Relaxed structures from a DFT study of these cases:
- tricarbonyl(trimethylenemethane)ruthenium adsorbed on a full inhibitor layer of HCOOH (bound by HCOOH + NH2* → CHO2* + NH3; 4.3 per nm²) on amorphous Si3N4 with 4.3 NH2 and 4.3 NH per nm²
- the reaction N-H* + Ru(tmm)(CO)3 → N-Ru(CO)3(tmm·H)* (Ru(tmm)(CO)3 = tricarbonyl(trimethylenemethane)ruthenium) at a full inhibitor layer of HCOOH (bound by HCOOH + NH2* → CHO2* + NH3; 4.3 per nm²) on amorphous Si3N4 with 4.3 NH2 and 4.3 NH per nm²
- the reaction Ru(tmm)(CO)3 → Ru(tmm)(CO)2* + CO (Ru(tmm)(CO)3 = tricarbonyl(trimethylenemethane)ruthenium) at a full inhibitor layer of HCOOH (bound by HCOOH + NH2* → CHO2* + NH3; 4.3 per nm²) on amorphous Si3N4 with 4.3 NH2 and 4.3 NH per nm²
- the reaction [CHO2]* + Ru(tmm)(CO)3 → [CHO2]Ru(tmm)(CO)2* + CO (Ru(tmm)(CO)3 = tricarbonyl(trimethylenemethane)ruthenium) at a full inhibitor layer of HCOOH (bound by HCOOH + NH2* → CHO2* + NH3; 4.3 per nm²) on amorphous Si3N4 with 4.3 NH2 and 4.3 NH per nm²
- tricarbonyl(trimethylenemethane)ruthenium adsorbed on a full inhibitor layer of HCOOH (bound by HCOOH + NH2* → CHO2* + NH3; 4.3 per nm²), less one molecule per cell, on amorphous Si3N4 with 4.3 NH2 and 4.3 NH per nm²
- the reaction N-H* + Ru(tmm)(CO)3 → N-Ru(CO)3(tmm·H)* (Ru(tmm)(CO)3 = tricarbonyl(trimethylenemethane)ruthenium) at a full inhibitor layer of HCOOH (bound by HCOOH + NH2* → CHO2* + NH3; 4.3 per nm²), less one molecule per cell, on amorphous Si3N4 with 4.3 NH2 and 4.3 NH per nm²
- the reaction [CHO2]* + Ru(tmm)(CO)3 → [CHO2]Ru(tmm)(CO)2* + CO (Ru(tmm)(CO)3 = tricarbonyl(trimethylenemethane)ruthenium) at a full inhibitor layer of HCOOH (bound by HCOOH + NH2* → CHO2* + NH3; 4.3 per nm²), less one molecule per cell, on amorphous Si3N4 with 4.3 NH2 and 4.3 NH per nm²
- the reaction Ru(tmm)(CO)3 → Ru(tmm)(CO)2* + CO (Ru(tmm)(CO)3 = tricarbonyl(trimethylenemethane)ruthenium) at a full inhibitor layer of HCOOH (bound by HCOOH + NH2* → CHO2* + NH3; 4.3 per nm²), less one molecule per cell, on amorphous Si3N4 with 4.3 NH2 and 4.3 NH per nm²

They can include metastable forms and reference structures, such as a clean host or a free molecule. Learned potentials proposed many of the starting structures, and made any amorphous part.

A slab (C12H29N41O13RuSi31), relaxed in r2SCAN+rVV10 with the first 39 atoms held:
127
Lattice="10.7284 0 0 0.5929 10.8538 0 0 0 27.5" pbc="T T F"
H 2.188 4.547 6
H 5.754 2.33 6.18
H 10.494 4.261 6.169
H 3.997 7.335 6.398
H 6.981 8.052 6.417
H 3.483 2.948 6.589
H 6.258 10.457 6.727
H 5.228 4.859 6.786
Si 1.007 4.577 6.898
H 1.956 8.568 7.009
H 10.335 1.802 7.178
N 3.734 6.919 7.282
Si 5.192 1.868 7.478
N 3.711 2.662 7.536
N 8.811 6.255 7.483
H 2.967 10.382 7.474
N 5.474 0.144 7.553
H 8.732 0.884 7.605
H 11.187 8.916 7.608
N 0.959 6.191 7.706
Si 7.428 7.49 7.714
N 8.138 0.096 7.828
Si 4.791 5.75 7.882
Si 2.231 7.385 7.867
N 10.335 8.554 8.019
N 1.193 3.546 8.275
Si 10.277 6.88 8.401
N 3.258 10.443 8.433
Si 10.619 2.415 8.501
N 6.178 6.616 8.522
Si 6.697 0.455 8.707
N 6.376 2.136 8.839
Si 2.889 3.427 8.774
Si 9.291 9.658 8.783
Si 8.696 4.95 8.914
N 7.897 8.588 8.904
N 9.094 3.269 8.985
N 3.942 4.813 9.137
N 2.371 7.853 9.543
Si 2.261 0.796 9.616
N 0.538 1.142 9.57
Si 3.481 9.263 9.637
Si 7.494 3.034 9.828
N 9.798 5.957 9.791
N 7.269 4.74 9.882
N 3.088 2.261 9.988
N 4.977 8.641 10.029
Si 6.637 8.914 10.037
Si 6.419 6.198 10.213
N 7.103 10.527 10.341
N 9.642 10.515 10.319
Si 3.928 5.094 10.829
N 3.41 10.562 10.812
Si 10.521 0.261 10.903
Si 1.956 7.07 11.103
N 7.056 7.578 11.073
N 5.007 6.295 11.236
N 2.292 5.34 11.263
N 7.781 2.471 11.451
Si 10.021 5.749 11.46
Si 8.42 10.324 11.514
Si 3.669 2.454 11.607
N 4.658 3.798 11.628
Si 4.687 7.943 11.638
N 0.947 9.682 11.633
N 11.098 7.056 11.744
N 10.51 4.11 11.832
N 3.022 7.995 12.146
N 4.744 1.262 12.19
N 10.478 1.357 12.281
Si 9.427 2.756 12.271
Si 1.444 4.233 12.32
Si 4.369 10.709 12.264
Si 10.625 8.562 12.44
N 8.939 8.852 12.385
Si 6.446 1.748 12.493
N 2.212 2.696 12.535
N 8.714 6.009 12.53
Si 7.917 7.485 12.514
H 4.907 4.106 12.566
N 5.265 9.28 12.607
N 7.384 0.392 12.885
Si 2.125 9.357 12.859
Si 1.292 1.395 13.201
H 8.616 5.407 13.344
N 2.927 10.834 13.319
H 5.571 9.152 13.563
H 7.814 10.713 13.729
O 6.261 2.82 13.774
O 9.048 3.165 13.832
O 1.401 4.911 13.871
O 6.959 7.572 13.891
N 0.854 8.774 13.887
O 3.623 5.24 14.124
C 2.494 5.266 14.548
H 0.957 8.051 14.585
O 0.741 1.767 14.73
H 8.843 1.349 14.766
C 6.66 6.636 14.821
O 7.203 5.578 14.947
C 5.782 2.375 14.955
C 8.9 2.429 14.957
H 9.001 9.49 15.013
O 5.623 1.211 15.212
H 5.839 6.989 15.46
H 5.578 3.21 15.633
H 2.231 5.601 15.561
O 2.617 2.562 15.707
C 1.454 2.274 15.753
H 7.367 9.852 15.804
C 8.439 9.734 15.908
O 8.828 2.931 16.038
O 10.408 6.337 15.988
H 11.07 9.946 16.201
H 0.806 2.398 16.631
C 9.89 7.116 16.651
C 9.104 10.463 16.948
C 10.491 10.155 17.094
Ru 9.064 8.507 17.661
H 11.028 10.568 17.94
C 7.397 7.629 17.98
H 7.29 10.715 18.099
O 6.375 7.145 18.156
C 8.363 10.589 18.16
H 8.256 0.167 19.025
C 9.858 8.095 19.356
O 10.349 7.89 20.367

A slab (C12H29N41O13RuSi31), relaxed in r2SCAN+rVV10 with the first 39 atoms held:
127
Lattice="10.7284 0 0 0.5929 10.8538 0 0 0 27.5" pbc="T T F"
H 2.188 4.547 6
H 5.754 2.33 6.18
H 10.494 4.261 6.169
H 3.997 7.335 6.398
H 6.981 8.052 6.417
H 3.483 2.948 6.589
H 6.258 10.457 6.727
H 5.228 4.859 6.786
Si 1.007 4.577 6.898
H 1.956 8.568 7.009
H 10.335 1.802 7.178
N 3.734 6.919 7.282
Si 5.192 1.868 7.478
N 3.711 2.662 7.536
N 8.811 6.255 7.483
H 2.967 10.382 7.474
N 5.474 0.144 7.553
H 8.732 0.884 7.605
H 11.187 8.916 7.608
N 0.959 6.191 7.706
Si 7.428 7.49 7.714
N 8.138 0.096 7.828
Si 4.791 5.75 7.882
Si 2.231 7.385 7.867
N 10.335 8.554 8.019
N 1.193 3.546 8.275
Si 10.277 6.88 8.401
N 3.258 10.443 8.433
Si 10.619 2.415 8.501
N 6.178 6.616 8.522
Si 6.697 0.455 8.707
N 6.376 2.136 8.839
Si 2.889 3.427 8.774
Si 9.291 9.658 8.783
Si 8.696 4.95 8.914
N 7.897 8.588 8.904
N 9.094 3.269 8.985
N 3.942 4.813 9.137
N 2.371 7.853 9.543
Si 2.261 0.794 9.616
N 0.539 1.144 9.571
Si 3.484 9.262 9.638
Si 7.493 3.035 9.828
N 9.797 5.958 9.791
N 7.269 4.74 9.881
N 3.088 2.258 9.984
N 4.98 8.64 10.038
Si 6.642 8.91 10.042
Si 6.42 6.198 10.215
N 7.104 10.526 10.342
N 9.641 10.524 10.317
Si 3.93 5.094 10.829
N 3.414 10.561 10.812
Si 10.52 0.265 10.904
Si 1.954 7.071 11.104
N 7.07 7.571 11.072
N 5.009 6.295 11.244
N 2.293 5.341 11.263
N 7.778 2.475 11.452
Si 10.02 5.755 11.457
Si 8.421 10.334 11.515
Si 3.668 2.452 11.6
N 4.663 3.792 11.615
Si 4.68 7.945 11.645
N 0.951 9.687 11.628
N 11.096 7.059 11.747
N 10.509 4.119 11.845
N 3.017 7.994 12.149
N 4.744 1.259 12.182
N 10.474 1.363 12.283
Si 9.424 2.761 12.268
Si 1.448 4.237 12.325
Si 4.372 10.705 12.267
Si 10.628 8.571 12.439
N 8.947 8.862 12.378
Si 6.44 1.751 12.493
N 2.212 2.697 12.529
N 8.698 6.001 12.526
Si 7.925 7.498 12.517
H 4.889 4.097 12.56
N 5.264 9.272 12.624
N 7.384 0.4 12.89
Si 2.126 9.362 12.86
Si 1.292 1.399 13.2
N 2.927 10.839 13.317
H 8.784 5.465 13.384
H 5.497 9.134 13.603
H 7.781 10.706 13.718
O 6.236 2.821 13.782
O 9.013 3.181 13.823
O 1.418 4.921 13.876
O 7.05 7.63 13.924
N 0.855 8.784 13.883
O 3.657 5.101 14.072
C 2.547 5.221 14.525
H 6.718 5.674 14.505
H 0.955 8.077 14.597
O 0.736 1.775 14.729
C 6.444 6.719 14.724
H 8.913 1.379 14.804
C 5.698 2.343 14.931
C 8.826 2.462 14.951
O 5.536 1.173 15.148
H 8.812 9.608 15.102
H 2.338 5.603 15.533
H 5.442 3.157 15.617
O 9.942 6.363 15.562
O 5.69 7.057 15.583
O 2.634 2.522 15.701
C 1.472 2.237 15.758
O 8.575 2.991 15.993
H 11.025 9.946 16.031
C 8.366 9.818 16.068
H 7.292 9.953 16.097
C 9.679 7.117 16.393
H 0.844 2.328 16.655
C 10.568 10.105 17.001
C 9.183 10.457 17.057
Ru 9.169 8.456 17.634
H 11.22 10.44 17.799
C 7.526 7.637 18.2
C 8.616 10.512 18.365
H 7.548 10.659 18.463
O 6.549 7.193 18.587
C 10.201 7.87 19.141
H 8.635 0.015 19.184
O 10.841 7.557 20.034

A slab (C12H29N41O13RuSi31), relaxed in r2SCAN+rVV10 with the first 39 atoms held:
127
Lattice="10.7284 0 0 0.5929 10.8538 0 0 0 27.5" pbc="T T F"
H 2.188 4.547 6
H 5.754 2.33 6.18
H 10.494 4.261 6.169
H 3.997 7.335 6.398
H 6.981 8.052 6.417
H 3.483 2.948 6.589
H 6.258 10.457 6.727
H 5.228 4.859 6.786
Si 1.007 4.577 6.898
H 1.956 8.568 7.009
H 10.335 1.802 7.178
N 3.734 6.919 7.282
Si 5.192 1.868 7.478
N 3.711 2.662 7.536
N 8.811 6.255 7.483
H 2.967 10.382 7.474
N 5.474 0.144 7.553
H 8.732 0.884 7.605
H 11.187 8.916 7.608
N 0.959 6.191 7.706
Si 7.428 7.49 7.714
N 8.138 0.096 7.828
Si 4.791 5.75 7.882
Si 2.231 7.385 7.867
N 10.335 8.554 8.019
N 1.193 3.546 8.275
Si 10.277 6.88 8.401
N 3.258 10.443 8.433
Si 10.619 2.415 8.501
N 6.178 6.616 8.522
Si 6.697 0.455 8.707
N 6.376 2.136 8.839
Si 2.889 3.427 8.774
Si 9.291 9.658 8.783
Si 8.696 4.95 8.914
N 7.897 8.588 8.904
N 9.094 3.269 8.985
N 3.942 4.813 9.137
N 2.371 7.853 9.543
Si 2.261 0.796 9.616
N 0.538 1.143 9.574
Si 3.48 9.263 9.64
Si 7.492 3.036 9.827
N 9.8 5.958 9.787
N 7.268 4.74 9.878
N 3.09 2.26 9.986
N 4.978 8.647 10.039
Si 6.639 8.914 10.038
Si 6.417 6.197 10.213
N 7.107 10.527 10.343
N 9.645 10.514 10.319
Si 3.929 5.093 10.828
N 3.408 10.563 10.814
Si 10.522 0.26 10.908
Si 1.956 7.074 11.108
N 7.055 7.578 11.075
N 5.004 6.296 11.231
N 2.295 5.343 11.265
N 7.777 2.473 11.45
Si 10.025 5.752 11.451
Si 8.426 10.322 11.515
Si 3.673 2.453 11.603
N 4.663 3.797 11.626
Si 4.687 7.941 11.647
N 0.948 9.683 11.641
N 10.517 4.114 11.828
N 11.098 7.057 11.752
N 4.747 1.257 12.184
N 3.021 7.997 12.152
N 10.476 1.363 12.284
Si 9.428 2.765 12.259
Si 1.449 4.237 12.322
Si 4.37 10.706 12.265
N 8.942 8.852 12.389
Si 6.449 1.741 12.493
N 2.217 2.698 12.531
N 8.691 5.986 12.495
Si 7.924 7.485 12.507
Si 10.626 8.564 12.456
H 4.896 4.107 12.568
N 5.268 9.276 12.622
N 7.4 0.394 12.887
Si 2.125 9.359 12.87
Si 1.294 1.401 13.199
N 2.928 10.838 13.323
H 8.752 5.455 13.357
H 5.485 9.131 13.6
H 7.828 10.71 13.727
O 6.24 2.784 13.801
O 9.018 3.21 13.806
O 1.398 4.914 13.876
O 6.93 7.487 13.875
N 0.854 8.785 13.897
O 3.63 5.178 14.111
C 2.507 5.244 14.547
H 0.935 8.093 14.63
O 0.743 1.811 14.722
H 8.909 1.416 14.793
C 8.842 2.5 14.94
C 5.755 2.282 14.958
C 7.41 7.136 15.082
O 5.651 1.105 15.184
O 8.572 6.948 15.317
H 9.695 9.844 15.377
H 2.262 5.594 15.556
C 1.485 2.312 15.729
O 2.667 2.505 15.683
H 5.483 3.082 15.653
H 6.601 7.05 15.819
O 8.619 3.034 15.986
H 7.999 10.16 16.052
C 9.072 10.134 16.216
H 0.843 2.528 16.593
H 0.931 10.538 16.666
O 0.631 6.966 16.805
C 9.021 0.148 17.218
C 10.699 7.743 17.331
C 11.005 10.803 17.488
Ru 9.662 9.128 18.125
H 7.119 0.375 18.224
H 0.137 0.483 18.316
C 8.053 8.12 18.328
C 8.192 0.332 18.365
O 7.065 7.544 18.387
H 8.586 0.882 19.21
C 10.311 8.936 19.918
O 10.701 8.859 20.989

A slab (C12H29N41O13RuSi31), relaxed in r2SCAN+rVV10 with the first 39 atoms held:
127
Lattice="10.7284 0 0 0.5929 10.8538 0 0 0 27.5" pbc="T T F"
H 2.188 4.547 6
H 5.754 2.33 6.18
H 10.494 4.261 6.169
H 3.997 7.335 6.398
H 6.981 8.052 6.417
H 3.483 2.948 6.589
H 6.258 10.457 6.727
H 5.228 4.859 6.786
Si 1.007 4.577 6.898
H 1.956 8.568 7.009
H 10.335 1.802 7.178
N 3.734 6.919 7.282
Si 5.192 1.868 7.478
N 3.711 2.662 7.536
N 8.811 6.255 7.483
H 2.967 10.382 7.474
N 5.474 0.144 7.553
H 8.732 0.884 7.605
H 11.187 8.916 7.608
N 0.959 6.191 7.706
Si 7.428 7.49 7.714
N 8.138 0.096 7.828
Si 4.791 5.75 7.882
Si 2.231 7.385 7.867
N 10.335 8.554 8.019
N 1.193 3.546 8.275
Si 10.277 6.88 8.401
N 3.258 10.443 8.433
Si 10.619 2.415 8.501
N 6.178 6.616 8.522
Si 6.697 0.455 8.707
N 6.376 2.136 8.839
Si 2.889 3.427 8.774
Si 9.291 9.658 8.783
Si 8.696 4.95 8.914
N 7.897 8.588 8.904
N 9.094 3.269 8.985
N 3.942 4.813 9.137
N 2.371 7.853 9.543
Si 2.254 0.793 9.617
N 0.531 1.138 9.575
Si 3.481 9.264 9.639
Si 7.494 3.033 9.83
N 9.799 5.957 9.791
N 7.271 4.741 9.884
N 3.091 2.252 9.977
N 4.977 8.648 10.037
Si 6.64 8.915 10.039
Si 6.42 6.2 10.214
N 7.109 10.527 10.343
N 9.647 10.496 10.329
Si 3.936 5.092 10.827
N 3.388 10.558 10.822
Si 10.513 0.266 10.918
Si 1.96 7.063 11.096
N 7.058 7.58 11.074
N 5.007 6.298 11.236
N 2.295 5.337 11.25
N 7.786 2.463 11.446
Si 10.018 5.746 11.46
Si 8.419 10.318 11.527
Si 3.68 2.448 11.59
N 4.672 3.79 11.603
Si 4.691 7.946 11.646
N 11.102 7.051 11.74
N 0.919 9.701 11.709
N 10.515 4.113 11.836
N 3.016 7.991 12.147
N 4.743 1.253 12.181
N 10.477 1.367 12.285
Si 9.422 2.759 12.277
Si 1.453 4.226 12.302
Si 4.362 10.707 12.273
N 8.936 8.84 12.403
Si 6.449 1.74 12.496
N 2.221 2.691 12.507
H 4.946 4.086 12.538
N 8.718 6.007 12.533
Si 7.905 7.476 12.527
Si 10.612 8.539 12.451
N 5.256 9.279 12.621
N 7.382 0.385 12.895
Si 2.136 9.349 12.874
Si 1.292 1.411 13.201
H 8.585 5.382 13.325
N 2.91 10.835 13.335
H 5.488 9.15 13.601
O 6.264 2.843 13.744
H 7.79 10.701 13.736
O 9.031 3.181 13.824
O 1.466 4.885 13.868
O 6.915 7.532 13.87
N 0.909 8.596 13.925
O 3.701 5.186 14.064
H 1.185 7.653 14.186
C 2.597 5.129 14.544
O 0.754 1.892 14.697
H 8.851 1.387 14.813
C 6.636 6.613 14.819
C 5.757 2.418 14.927
O 7.15 5.537 14.919
C 8.894 2.472 14.975
O 5.552 1.262 15.174
H 10.854 6.066 15.427
H 5.862 7 15.495
O 2.7 2.557 15.623
H 5.584 3.261 15.602
H 2.387 5.29 15.607
O 7.867 9.761 15.606
C 1.505 2.467 15.662
C 8.986 9.464 15.663
C 4.443 9.667 15.937
O 8.818 3.01 16.035
Ru 10.728 8.903 16.024
C 10.33 6.67 16.16
H 9.298 6.386 16.322
H 2.286 7.201 16.29
H 0.861 2.852 16.46
C 0.629 10.538 16.689
O 4.147 10.272 16.837
C 1.648 7.726 16.992
C 11.05 7.26 17.24
O 0.39 0.571 17.335
H 2.168 8.254 17.781
C 10.266 8.186 18.018
H 9.218 7.963 18.181
H 10.752 8.74 18.812

A slab (C11H29N41O12RuSi31), relaxed in r2SCAN+rVV10 with the first 39 atoms held:
125
Lattice="10.7284 0 0 0.5929 10.8538 0 0 0 27.5" pbc="T T F"
H 2.188 4.547 6
H 5.754 2.33 6.18
H 10.494 4.261 6.169
H 3.997 7.335 6.398
H 6.981 8.052 6.417
H 3.483 2.948 6.589
H 6.258 10.457 6.727
H 5.228 4.859 6.786
Si 1.007 4.577 6.898
H 1.956 8.568 7.009
H 10.335 1.802 7.178
N 3.734 6.919 7.282
Si 5.192 1.868 7.478
N 3.711 2.662 7.536
N 8.811 6.255 7.483
H 2.967 10.382 7.474
N 5.474 0.144 7.553
H 8.732 0.884 7.605
H 11.187 8.916 7.608
N 0.959 6.191 7.706
Si 7.428 7.49 7.714
N 8.138 0.096 7.828
Si 4.791 5.75 7.882
Si 2.231 7.385 7.867
N 10.335 8.554 8.019
N 1.193 3.546 8.275
Si 10.277 6.88 8.401
N 3.258 10.443 8.433
Si 10.619 2.415 8.501
N 6.178 6.616 8.522
Si 6.697 0.455 8.707
N 6.376 2.136 8.839
Si 2.889 3.427 8.774
Si 9.291 9.658 8.783
Si 8.696 4.95 8.914
N 7.897 8.588 8.904
N 9.094 3.269 8.985
N 3.942 4.813 9.137
N 2.371 7.853 9.543
Si 2.255 0.793 9.618
N 0.533 1.139 9.576
Si 3.481 9.264 9.639
Si 7.494 3.033 9.831
N 9.799 5.957 9.791
N 7.271 4.741 9.885
N 3.092 2.252 9.978
N 4.976 8.645 10.036
Si 6.638 8.916 10.037
Si 6.419 6.2 10.213
N 7.108 10.527 10.342
N 9.647 10.498 10.327
Si 3.936 5.091 10.827
N 3.39 10.557 10.824
Si 10.513 0.268 10.917
Si 1.962 7.063 11.095
N 7.054 7.582 11.076
N 5.007 6.296 11.237
N 2.296 5.337 11.251
N 7.785 2.464 11.448
Si 10.021 5.745 11.459
Si 8.419 10.319 11.524
Si 3.68 2.448 11.591
N 4.673 3.789 11.605
Si 4.693 7.944 11.647
N 11.104 7.051 11.739
N 0.92 9.701 11.704
N 10.517 4.113 11.837
N 3.017 7.993 12.146
N 4.743 1.254 12.182
N 10.476 1.367 12.286
Si 9.422 2.759 12.277
Si 1.454 4.226 12.302
Si 4.36 10.71 12.28
Si 10.613 8.54 12.446
N 8.937 8.84 12.398
Si 6.448 1.74 12.498
N 2.222 2.692 12.508
H 4.945 4.086 12.54
N 8.721 6.007 12.531
Si 7.909 7.475 12.522
N 5.25 9.281 12.623
N 7.381 0.382 12.893
Si 2.134 9.352 12.872
Si 1.292 1.413 13.204
H 8.582 5.379 13.32
N 2.908 10.835 13.337
H 5.6 9.17 13.567
H 7.801 10.704 13.74
O 6.263 2.832 13.754
O 9.03 3.184 13.824
O 1.467 4.889 13.867
O 6.923 7.538 13.87
N 0.905 8.6 13.921
O 3.701 5.197 14.06
H 1.179 7.658 14.187
C 2.598 5.14 14.541
O 0.752 1.897 14.698
H 8.849 1.392 14.815
C 6.659 6.626 14.832
C 5.741 2.394 14.928
O 7.157 5.543 14.919
C 8.889 2.478 14.975
O 5.527 1.237 15.159
H 10.873 6.076 15.428
H 5.916 7.028 15.532
O 2.686 2.597 15.625
H 5.566 3.231 15.611
H 2.387 5.308 15.603
O 7.858 9.745 15.592
C 1.493 2.487 15.662
C 8.978 9.456 15.657
O 8.809 3.017 16.034
Ru 10.724 8.911 16.02
C 10.353 6.675 16.169
H 9.325 6.382 16.344
H 2.301 7.239 16.259
H 0.841 2.863 16.458
C 0.601 10.555 16.686
C 1.669 7.756 16.972
C 11.08 7.277 17.238
O 0.342 0.595 17.332
H 2.196 8.294 17.749
C 10.292 8.196 18.021
H 9.25 7.957 18.198
H 10.779 8.757 18.809

A slab (C5H23N41O10Si31), relaxed in r2SCAN+rVV10 with the first 39 atoms held:
110
Lattice="10.7284 0 0 0.5929 10.8538 0 0 0 25" pbc="T T F"
H 2.188 4.547 6
H 5.754 2.33 6.18
H 10.494 4.261 6.169
H 3.997 7.335 6.398
H 6.981 8.052 6.418
H 3.483 2.948 6.589
H 6.258 10.457 6.727
H 5.228 4.859 6.786
Si 1.007 4.577 6.898
H 1.956 8.568 7.009
H 10.335 1.802 7.179
N 3.734 6.919 7.282
Si 5.192 1.868 7.478
N 3.711 2.662 7.536
N 8.811 6.255 7.483
H 2.967 10.382 7.474
N 5.474 0.144 7.553
H 8.732 0.884 7.606
H 11.187 8.916 7.608
N 0.959 6.191 7.706
Si 7.428 7.49 7.714
N 8.138 0.096 7.828
Si 4.791 5.75 7.882
Si 2.231 7.385 7.867
N 10.335 8.554 8.019
N 1.193 3.546 8.275
Si 10.277 6.88 8.401
N 3.258 10.443 8.433
Si 10.619 2.415 8.501
N 6.178 6.616 8.522
Si 6.697 0.455 8.707
N 6.376 2.136 8.839
Si 2.889 3.427 8.774
Si 9.291 9.658 8.783
Si 8.696 4.95 8.914
N 7.897 8.588 8.904
N 9.094 3.269 8.985
N 3.942 4.813 9.137
N 2.371 7.853 9.543
Si 2.262 0.795 9.615
N 0.54 1.144 9.57
Si 3.482 9.263 9.639
Si 7.492 3.034 9.829
N 9.797 5.959 9.792
N 7.27 4.741 9.884
N 3.089 2.259 9.984
N 4.98 8.642 10.038
Si 6.642 8.911 10.042
Si 6.418 6.198 10.215
N 7.105 10.527 10.342
N 9.644 10.526 10.315
Si 3.931 5.093 10.829
N 3.414 10.563 10.811
Si 10.524 0.263 10.902
Si 1.954 7.074 11.106
N 7.066 7.572 11.074
N 5.008 6.296 11.246
N 2.295 5.342 11.265
N 7.78 2.471 11.453
Si 10.022 5.756 11.458
Si 8.425 10.333 11.512
Si 3.672 2.451 11.599
N 4.669 3.79 11.609
Si 4.679 7.948 11.644
N 0.957 9.683 11.621
N 11.097 7.06 11.75
N 10.511 4.119 11.843
N 4.748 1.258 12.183
N 3.017 7.995 12.151
N 10.478 1.361 12.281
Si 9.428 2.757 12.263
Si 1.449 4.237 12.325
Si 4.375 10.705 12.265
Si 10.63 8.575 12.441
N 8.949 8.86 12.368
Si 6.447 1.745 12.498
N 2.214 2.699 12.527
N 8.704 6.008 12.531
Si 7.925 7.503 12.518
H 4.896 4.09 12.555
N 5.264 9.272 12.628
N 7.395 0.395 12.893
Si 2.127 9.365 12.863
Si 1.296 1.399 13.199
N 2.931 10.841 13.315
H 8.713 5.415 13.353
H 5.456 9.135 13.616
H 7.781 10.687 13.709
O 6.241 2.814 13.787
O 9.019 3.188 13.816
O 1.415 4.929 13.879
O 7.062 7.638 13.932
N 0.848 8.806 13.882
O 3.66 5.03 14.067
H 6.426 5.72 14.375
C 2.558 5.2 14.521
C 6.249 6.785 14.598
H 0.93 8.156 14.649
O 0.743 1.781 14.728
H 8.892 1.398 14.813
C 5.722 2.313 14.938
C 8.84 2.484 14.955
O 5.599 1.139 15.149
O 5.42 7.188 15.356
H 2.37 5.604 15.525
H 5.445 3.115 15.63
O 2.66 2.499 15.684
C 1.495 2.231 15.752
O 8.632 3.031 15.997
H 0.877 2.334 16.654

A slab (C5H23N41O10Si31), relaxed in r2SCAN+rVV10 with the first 39 atoms held:
110
Lattice="10.7284 0 0 0.5929 10.8538 0 0 0 25" pbc="T T F"
H 2.188 4.547 6
H 5.754 2.33 6.18
H 10.494 4.261 6.169
H 3.997 7.335 6.398
H 6.981 8.052 6.418
H 3.483 2.948 6.589
H 6.258 10.457 6.727
H 5.228 4.859 6.786
Si 1.007 4.577 6.898
H 1.956 8.568 7.009
H 10.335 1.802 7.179
N 3.734 6.919 7.282
Si 5.192 1.868 7.478
N 3.711 2.662 7.536
N 8.811 6.255 7.483
H 2.967 10.382 7.474
N 5.474 0.144 7.553
H 8.732 0.884 7.606
H 11.187 8.916 7.608
N 0.959 6.191 7.706
Si 7.428 7.49 7.714
N 8.138 0.096 7.828
Si 4.791 5.75 7.882
Si 2.231 7.385 7.867
N 10.335 8.554 8.019
N 1.193 3.546 8.275
Si 10.277 6.88 8.401
N 3.258 10.443 8.433
Si 10.619 2.415 8.501
N 6.178 6.616 8.522
Si 6.697 0.455 8.707
N 6.376 2.136 8.839
Si 2.889 3.427 8.774
Si 9.291 9.658 8.783
Si 8.696 4.95 8.914
N 7.897 8.588 8.904
N 9.094 3.269 8.985
N 3.942 4.813 9.137
N 2.371 7.853 9.543
Si 2.263 0.797 9.616
N 0.54 1.143 9.57
Si 3.479 9.263 9.637
Si 7.494 3.034 9.828
N 9.799 5.958 9.79
N 7.271 4.741 9.887
N 3.089 2.262 9.989
N 4.976 8.643 10.028
Si 6.636 8.915 10.036
Si 6.417 6.198 10.214
N 7.105 10.528 10.34
N 9.645 10.519 10.315
Si 3.927 5.093 10.83
N 3.41 10.562 10.811
Si 10.524 0.26 10.901
Si 1.956 7.073 11.104
N 7.046 7.582 11.079
N 5.004 6.295 11.235
N 2.292 5.341 11.265
N 7.782 2.464 11.449
Si 10.024 5.753 11.46
Si 8.425 10.322 11.509
Si 3.671 2.455 11.608
N 4.66 3.799 11.63
Si 4.688 7.944 11.637
N 0.951 9.68 11.625
N 11.101 7.057 11.746
N 10.508 4.109 11.824
N 3.023 7.999 12.145
N 4.746 1.258 12.183
N 10.481 1.357 12.279
Si 9.428 2.753 12.263
Si 1.44 4.234 12.317
Si 4.37 10.708 12.262
Si 10.628 8.566 12.442
N 8.943 8.85 12.372
Si 6.449 1.735 12.491
N 2.213 2.7 12.535
N 8.728 6.023 12.536
Si 7.92 7.492 12.515
H 4.924 4.105 12.565
N 5.266 9.279 12.61
N 7.393 0.383 12.886
Si 2.127 9.363 12.857
Si 1.293 1.397 13.2
H 8.524 5.354 13.273
N 2.929 10.838 13.316
H 5.573 9.16 13.566
H 7.802 10.69 13.717
O 6.255 2.791 13.777
O 9.04 3.179 13.817
O 1.377 4.911 13.874
O 7.007 7.606 13.928
N 0.852 8.796 13.882
O 3.596 5.267 14.125
C 2.469 5.272 14.55
H 0.939 8.126 14.632
O 0.741 1.773 14.73
O 6.926 5.469 14.688
H 8.83 1.387 14.793
C 6.614 6.62 14.767
C 5.773 2.324 14.949
C 8.874 2.472 14.957
O 5.647 1.154 15.196
H 5.539 3.148 15.629
H 2.206 5.596 15.568
H 5.965 7.028 15.553
C 1.465 2.275 15.747
O 2.626 2.567 15.691
O 8.777 3.005 16.02
H 0.828 2.392 16.634
